Relaxed structures from a DFT study of SiMe3(NMe2) adsorbed on Co(0001), with a full layer of H in fcc hollows

They can include metastable forms and reference structures, such as a clean host or a free molecule. Learned potentials proposed many of the starting structures, and made any amorphous part.

A slab (C5Co64H31NSi, net moment 115.7 μB), relaxed in r2SCAN+rVV10 with the first 32 atoms held:
102
Lattice="9.8533 0 0 -4.9267 8.5332 0 0 0 28" pbc="T T F"
Co 0 1.422 5
Co 2.463 1.422 5
Co 4.927 1.422 5
Co 7.39 1.422 5
Co -1.232 3.555 5
Co 1.232 3.555 5
Co 3.695 3.555 5
Co 6.158 3.555 5
Co -2.463 5.689 5
Co 0 5.689 5
Co 2.463 5.689 5
Co 4.927 5.689 5
Co -3.695 7.822 5
Co -1.232 7.822 5
Co 1.232 7.822 5
Co 3.695 7.822 5
Co 1.232 0.711 7.001
Co 3.695 0.711 7.001
Co 6.158 0.711 7.001
Co 8.622 0.711 7.001
Co 0 2.844 7.001
Co 2.463 2.844 7.001
Co 4.927 2.844 7.001
Co 7.39 2.844 7.001
Co -1.232 4.978 7.001
Co 1.232 4.978 7.001
Co 3.695 4.978 7.001
Co 6.158 4.978 7.001
Co -2.463 7.111 7.001
Co 0 7.111 7.001
Co 2.463 7.111 7.001
Co 4.927 7.111 7.001
Co -0.024 1.436 9.054
Co 2.438 1.435 9.055
Co 4.902 1.437 9.054
Co 7.364 1.437 9.054
Co -1.257 3.569 9.053
Co 1.207 3.571 9.052
Co 3.67 3.568 9.053
Co 6.133 3.57 9.054
Co -2.489 5.703 9.053
Co -0.025 5.703 9.053
Co 2.439 5.703 9.053
Co 4.902 5.703 9.052
Co -3.72 7.838 9.055
Co -1.256 7.836 9.053
Co 1.206 7.838 9.055
Co 3.67 7.837 9.052
Co 1.207 0.724 11.045
Co 3.674 0.721 11.034
Co 6.134 0.724 11.043
Co 8.593 0.724 11.034
Co -0.024 2.86 11.029
Co 2.438 2.862 11.032
Co 4.905 2.861 11.034
Co 7.364 2.861 11.036
Co -1.259 4.989 11.032
Co 1.21 4.994 11.039
Co 3.671 4.985 11.033
Co 6.133 4.992 11.04
Co -2.489 7.126 11.031
Co -0.021 7.126 11.037
Co 2.434 7.128 11.032
Co 4.904 7.125 11.027
H 3.674 2.14 11.946
H 1.211 2.151 11.949
H -1.249 6.409 11.948
H 3.671 6.406 11.938
H 2.453 0.013 11.958
H 4.904 0.012 11.971
H 7.372 0.013 11.968
H 9.821 0.011 11.954
H 6.137 2.145 11.965
H 8.601 2.141 11.951
H -0.022 4.285 11.954
H 2.443 4.282 11.966
H 4.904 4.28 11.969
H 7.37 4.281 11.969
H 1.211 6.411 11.968
H 6.132 6.414 11.959
H 2.464 2.651 14.038
H 0.113 2.891 14.024
H -2.447 6.998 13.957
H 4.112 7.385 13.967
H 3.223 1.165 14.614
H 8.918 1.605 14.624
N 1.122 1.174 14.688
C 2.399 1.858 14.794
C 0.017 2.112 14.79
C -2.548 7.073 15.042
C 4.246 7.414 15.05
H -2.714 6.064 15.428
H 4.198 6.384 15.415
H -1.594 7.422 15.445
H 3.397 7.95 15.479
Si -3.972 8.179 15.523
H 2.551 2.334 15.777
H -0.025 2.622 15.767
C -3.942 8.428 17.383
H 1.924 0.344 17.713
H 0.171 0.546 17.712
H -4.052 7.476 17.909

A slab (C5Co64H31NSi, net moment 115.7 μB), relaxed in r2SCAN+rVV10 with the first 32 atoms held:
102
Lattice="9.8533 0 0 -4.9267 8.5332 0 0 0 28" pbc="T T F"
Co 0 1.422 5
Co 2.463 1.422 5
Co 4.927 1.422 5
Co 7.39 1.422 5
Co -1.232 3.555 5
Co 1.232 3.555 5
Co 3.695 3.555 5
Co 6.158 3.555 5
Co -2.463 5.689 5
Co 0 5.689 5
Co 2.463 5.689 5
Co 4.927 5.689 5
Co -3.695 7.822 5
Co -1.232 7.822 5
Co 1.232 7.822 5
Co 3.695 7.822 5
Co 1.232 0.711 7.001
Co 3.695 0.711 7.001
Co 6.158 0.711 7.001
Co 8.622 0.711 7.001
Co 0 2.844 7.001
Co 2.463 2.844 7.001
Co 4.927 2.844 7.001
Co 7.39 2.844 7.001
Co -1.232 4.978 7.001
Co 1.232 4.978 7.001
Co 3.695 4.978 7.001
Co 6.158 4.978 7.001
Co -2.463 7.111 7.001
Co 0 7.111 7.001
Co 2.463 7.111 7.001
Co 4.927 7.111 7.001
Co -0.026 1.437 9.055
Co 2.438 1.437 9.054
Co 4.902 1.437 9.053
Co 7.364 1.436 9.053
Co -1.256 3.57 9.053
Co 1.206 3.571 9.054
Co 3.669 3.57 9.052
Co 6.133 3.571 9.054
Co -2.49 5.703 9.055
Co -0.026 5.705 9.053
Co 2.438 5.705 9.053
Co 4.902 5.704 9.054
Co -3.72 7.838 9.053
Co -1.257 7.836 9.053
Co 1.205 7.837 9.054
Co 3.668 7.837 9.053
Co 1.205 0.727 11.038
Co 3.672 0.725 11.035
Co 6.133 0.724 11.034
Co 8.597 0.726 11.042
Co -0.025 2.857 11.038
Co 2.437 2.858 11.036
Co 4.9 2.859 11.031
Co 7.37 2.856 11.031
Co -1.255 4.992 11.031
Co 1.207 4.994 11.035
Co 3.669 4.99 11.03
Co 6.131 4.991 11.044
Co -2.488 7.127 11.031
Co -0.023 7.127 11.039
Co 2.436 7.126 11.034
Co 4.902 7.131 11.031
H 6.143 2.149 11.947
H 7.372 4.272 11.947
H 3.678 6.417 11.946
H 6.131 6.419 11.947
H 2.443 0.017 11.957
H 4.903 0.015 11.969
H 7.368 0.013 11.965
H 9.833 0.011 11.969
H 1.21 2.147 11.967
H 3.67 2.144 11.956
H 8.6 2.148 11.969
H -0.018 4.277 11.957
H 2.438 4.278 11.956
H 4.895 4.274 11.958
H -1.255 6.412 11.956
H 1.21 6.41 11.967
H 5.046 2.521 13.974
H -1.377 5.006 14.044
H 3.441 5.336 13.986
H -2.558 7.044 14.044
H 7.731 3.518 14.631
H 5.629 7.134 14.619
N 6.492 5.218 14.696
C -2.053 4.594 14.803
C -3.256 6.663 14.8
C 5.105 2.645 15.057
C 3.574 5.303 15.069
H 5.972 2.084 15.413
H 3.519 6.326 15.447
H 4.216 2.177 15.49
Si 5.165 4.447 15.537
H 2.724 4.756 15.489
H -1.578 4.761 15.784
H -2.883 6.997 15.783
C 5.396 4.571 17.395
H 6.319 4.081 17.718
H 5.44 5.611 17.726
H 4.57 4.093 17.928

A slab (C5Co64H31NSi, net moment 115.7 μB), relaxed in r2SCAN+rVV10 with the first 32 atoms held:
102
Lattice="9.8533 0 0 -4.9267 8.5332 0 0 0 28" pbc="T T F"
Co 0 1.422 5
Co 2.463 1.422 5
Co 4.927 1.422 5
Co 7.39 1.422 5
Co -1.232 3.555 5
Co 1.232 3.555 5
Co 3.695 3.555 5
Co 6.158 3.555 5
Co -2.463 5.689 5
Co 0 5.689 5
Co 2.463 5.689 5
Co 4.927 5.689 5
Co -3.695 7.822 5
Co -1.232 7.822 5
Co 1.232 7.822 5
Co 3.695 7.822 5
Co 1.232 0.711 7.001
Co 3.695 0.711 7.001
Co 6.158 0.711 7.001
Co 8.622 0.711 7.001
Co 0 2.844 7.001
Co 2.463 2.844 7.001
Co 4.927 2.844 7.001
Co 7.39 2.844 7.001
Co -1.232 4.978 7.001
Co 1.232 4.978 7.001
Co 3.695 4.978 7.001
Co 6.158 4.978 7.001
Co -2.463 7.111 7.001
Co 0 7.111 7.001
Co 2.463 7.111 7.001
Co 4.927 7.111 7.001
Co -0.024 1.435 9.054
Co 2.437 1.435 9.056
Co 4.9 1.436 9.053
Co 7.364 1.436 9.051
Co -1.257 3.567 9.053
Co 1.206 3.569 9.054
Co 3.669 3.568 9.054
Co 6.132 3.57 9.054
Co -2.489 5.701 9.053
Co -0.026 5.702 9.054
Co 2.438 5.701 9.055
Co 4.901 5.701 9.054
Co -3.72 7.836 9.055
Co -1.256 7.835 9.053
Co 1.206 7.836 9.053
Co 3.669 7.835 9.051
Co 1.205 0.724 11.045
Co 3.673 0.721 11.032
Co 6.129 0.727 11.035
Co 8.596 0.722 11.024
Co -0.022 2.858 11.032
Co 2.435 2.861 11.036
Co 4.905 2.858 11.034
Co 7.36 2.859 11.035
Co -1.257 4.985 11.034
Co 1.208 4.992 11.041
Co 3.67 4.988 11.039
Co 6.135 4.992 11.039
Co -2.488 7.123 11.028
Co -0.02 7.125 11.037
Co 2.436 7.121 11.031
Co 4.902 7.122 11.033
H 2.447 0.009 11.95
H 7.365 0.015 11.945
H 3.67 2.147 11.947
H 8.596 2.139 11.942
H -1.248 6.406 11.948
H 4.907 0.009 11.967
H 9.822 0.005 11.954
H 1.214 2.15 11.964
H 6.136 2.142 11.968
H -0.023 4.28 11.961
H 2.442 4.277 11.971
H 4.905 4.278 11.965
H 7.37 4.28 11.969
H 1.21 6.411 11.97
H 3.675 6.409 11.956
H 6.134 6.415 11.957
H -0.301 2.631 13.993
H -2.198 7.215 14.042
H 3.547 7.995 13.961
H 3.426 0.94 14.062
H 2.357 2.217 14.645
H -3.789 6.75 14.647
N 1.545 0.279 14.714
C 2.673 1.187 14.82
C -2.95 7.428 14.811
C 3.646 8.065 15.045
C -0.367 2.477 15.072
H -1.393 2.703 15.374
H 3.819 7.059 15.433
H 2.687 8.406 15.444
Si 0.069 0.723 15.541
H 0.284 3.209 15.556
H 3.173 1.137 15.802
H -2.494 7.19 15.787
C 0.289 0.63 17.402
H 1.08 1.301 17.746
H -4.38 8.151 17.725
H 9.224 0.914 17.921

A slab (C5Co64H31NSi, net moment 98.7 μB), relaxed in rev-vdW-DF2 with the first 32 atoms held:
102
Lattice="9.8918 0 0 -4.9459 8.5665 0 0 0 28.1092" pbc="T T F"
Co 0 1.428 5.019
Co 2.473 1.428 5.019
Co 4.946 1.428 5.019
Co 7.419 1.428 5.019
Co -1.237 3.569 5.019
Co 1.237 3.569 5.019
Co 3.709 3.569 5.019
Co 6.182 3.569 5.019
Co -2.473 5.711 5.019
Co 0 5.711 5.019
Co 2.473 5.711 5.019
Co 4.946 5.711 5.019
Co -3.709 7.853 5.019
Co -1.237 7.853 5.019
Co 1.237 7.853 5.019
Co 3.709 7.853 5.019
Co 1.237 0.714 7.028
Co 3.709 0.714 7.028
Co 6.182 0.714 7.028
Co 8.656 0.714 7.028
Co 0 2.855 7.028
Co 2.473 2.855 7.028
Co 4.946 2.855 7.028
Co 7.419 2.855 7.028
Co -1.237 4.997 7.028
Co 1.237 4.997 7.028
Co 3.709 4.997 7.028
Co 6.182 4.997 7.028
Co -2.473 7.139 7.028
Co 0 7.139 7.028
Co 2.473 7.139 7.028
Co 4.946 7.139 7.028
Co 0 1.428 9.05
Co 2.471 1.428 9.048
Co 4.944 1.429 9.047
Co 7.417 1.429 9.046
Co -1.238 3.57 9.048
Co 1.235 3.57 9.047
Co 3.708 3.57 9.047
Co 6.181 3.57 9.048
Co -2.474 5.711 9.048
Co -0.002 5.711 9.047
Co 2.472 5.712 9.047
Co 4.945 5.711 9.046
Co -3.71 7.854 9.05
Co -1.237 7.853 9.047
Co 1.235 7.853 9.047
Co 3.708 7.853 9.047
Co 1.235 0.716 11.04
Co 3.706 0.714 11.027
Co 6.181 0.716 11.027
Co 8.652 0.714 11.026
Co -0.001 2.858 11.027
Co 2.47 2.856 11.026
Co 4.944 2.857 11.031
Co 7.416 2.857 11.03
Co -1.238 4.998 11.033
Co 1.233 4.999 11.027
Co 3.709 4.998 11.027
Co 6.18 4.997 11.03
Co -2.473 7.14 11.028
Co -0.002 7.138 11.028
Co 2.47 7.139 11.03
Co 4.942 7.139 11.026
H 4.945 0.002 11.943
H 9.884 0.001 11.946
H -1.238 2.147 11.945
H 3.702 2.145 11.949
H 2.47 4.291 11.941
H -3.711 6.43 11.945
H 7.41 0.002 11.95
H 6.177 2.143 11.955
H 1.227 2.151 11.953
H -0.004 4.284 11.955
H 4.939 4.287 11.956
H 7.413 4.286 11.955
H -1.243 6.43 11.956
H 1.232 6.428 11.955
H 3.703 6.425 11.951
H -2.475 8.562 11.954
H 3.892 0.487 13.978
H 8.737 0.671 14.044
H 2.163 3.252 13.988
H 5.041 7.214 14.043
N 0.828 0.498 14.74
H -0.452 2.179 14.671
H -3.187 7.167 14.669
C -0.499 1.091 14.827
C -4.18 7.612 14.826
C 3.77 0.506 15.071
C 2.142 3.127 15.08
H -1.088 8.04 15.441
H 4.613 1.078 15.49
H 3.036 3.625 15.489
H 1.263 3.664 15.467
Si 2.153 1.316 15.567
H 8.898 0.898 15.804
H 5.318 7.255 15.803
C 1.95 1.183 17.437
H 1.947 0.133 17.768
H 1.008 1.643 17.773
H 2.773 1.693 17.962

A slab (C5Co64H31NSi, net moment 100.5 μB), relaxed in vdW-DF2 with the first 32 atoms held:
102
Lattice="10.2031 0 0 -5.1016 8.8362 0 0 0 28.994" pbc="T T F"
Co 0 1.472 5.178
Co 2.55 1.472 5.178
Co 5.102 1.472 5.178
Co 7.652 1.472 5.178
Co -1.276 3.681 5.178
Co 1.276 3.681 5.178
Co 3.826 3.681 5.178
Co 6.377 3.681 5.178
Co -2.55 5.891 5.178
Co 0 5.891 5.178
Co 2.55 5.891 5.178
Co 5.102 5.891 5.178
Co -3.826 8.1 5.178
Co -1.276 8.1 5.178
Co 1.276 8.1 5.178
Co 3.826 8.1 5.178
Co 1.276 0.736 7.25
Co 3.826 0.736 7.25
Co 6.377 0.736 7.25
Co 8.928 0.736 7.25
Co 0 2.945 7.25
Co 2.55 2.945 7.25
Co 5.102 2.945 7.25
Co 7.652 2.945 7.25
Co -1.276 5.155 7.25
Co 1.276 5.155 7.25
Co 3.826 5.155 7.25
Co 6.377 5.155 7.25
Co -2.55 7.363 7.25
Co 0 7.363 7.25
Co 2.55 7.363 7.25
Co 5.102 7.363 7.25
Co -0.002 1.474 9.333
Co 2.547 1.474 9.332
Co 5.099 1.475 9.332
Co 7.649 1.475 9.331
Co -1.279 3.684 9.333
Co 1.272 3.684 9.331
Co 3.824 3.683 9.332
Co 6.374 3.684 9.333
Co -2.553 5.892 9.333
Co -0.004 5.892 9.333
Co 2.548 5.893 9.333
Co 5.1 5.892 9.332
Co -3.828 8.102 9.334
Co -1.278 8.101 9.332
Co 1.273 8.101 9.333
Co 3.823 8.101 9.332
Co 1.273 0.74 11.387
Co 3.821 0.739 11.373
Co 6.374 0.74 11.378
Co 8.921 0.739 11.374
Co 2.546 2.948 11.372
Co 5.098 2.949 11.381
Co 7.647 2.948 11.38
Co -0.004 2.95 11.377
Co -1.279 5.157 11.384
Co 1.269 5.159 11.378
Co 3.824 5.158 11.377
Co 6.372 5.157 11.381
Co -2.553 7.365 11.377
Co -0.004 7.364 11.379
Co 2.546 7.366 11.381
Co 5.096 7.364 11.374
H 2.547 -0.001 12.269
H 5.096 0.004 12.261
H 7.644 0.005 12.272
H 10.19 0.003 12.258
H 1.264 2.221 12.268
H 3.817 2.213 12.266
H 6.368 2.213 12.276
H 8.923 2.215 12.265
H -0.007 4.421 12.276
H 2.543 4.425 12.261
H 5.092 4.423 12.276
H 7.644 4.423 12.275
H -1.285 6.634 12.276
H 1.268 6.632 12.275
H 3.818 6.631 12.272
H 6.371 6.635 12.267
H 4.026 0.443 14.431
H 2.392 3.277 14.426
H 9.156 0.784 14.536
H 5.252 7.55 14.535
H -0.305 2.268 15.139
H -3.297 7.452 15.145
N 0.943 0.554 15.221
C -0.385 1.193 15.307
C -4.269 7.921 15.308
C 3.911 0.475 15.516
C 2.358 3.164 15.512
H 4.77 1.016 15.925
H 3.255 3.639 15.923
H 1.496 3.726 15.882
H -1.136 8.285 15.89
Si 2.311 1.345 16.024
H 9.33 1.026 16.282
H 5.543 7.582 16.282
C 2.137 1.247 17.915
H 2.105 0.21 18.261
H 1.222 1.74 18.259
H 2.98 1.734 18.415
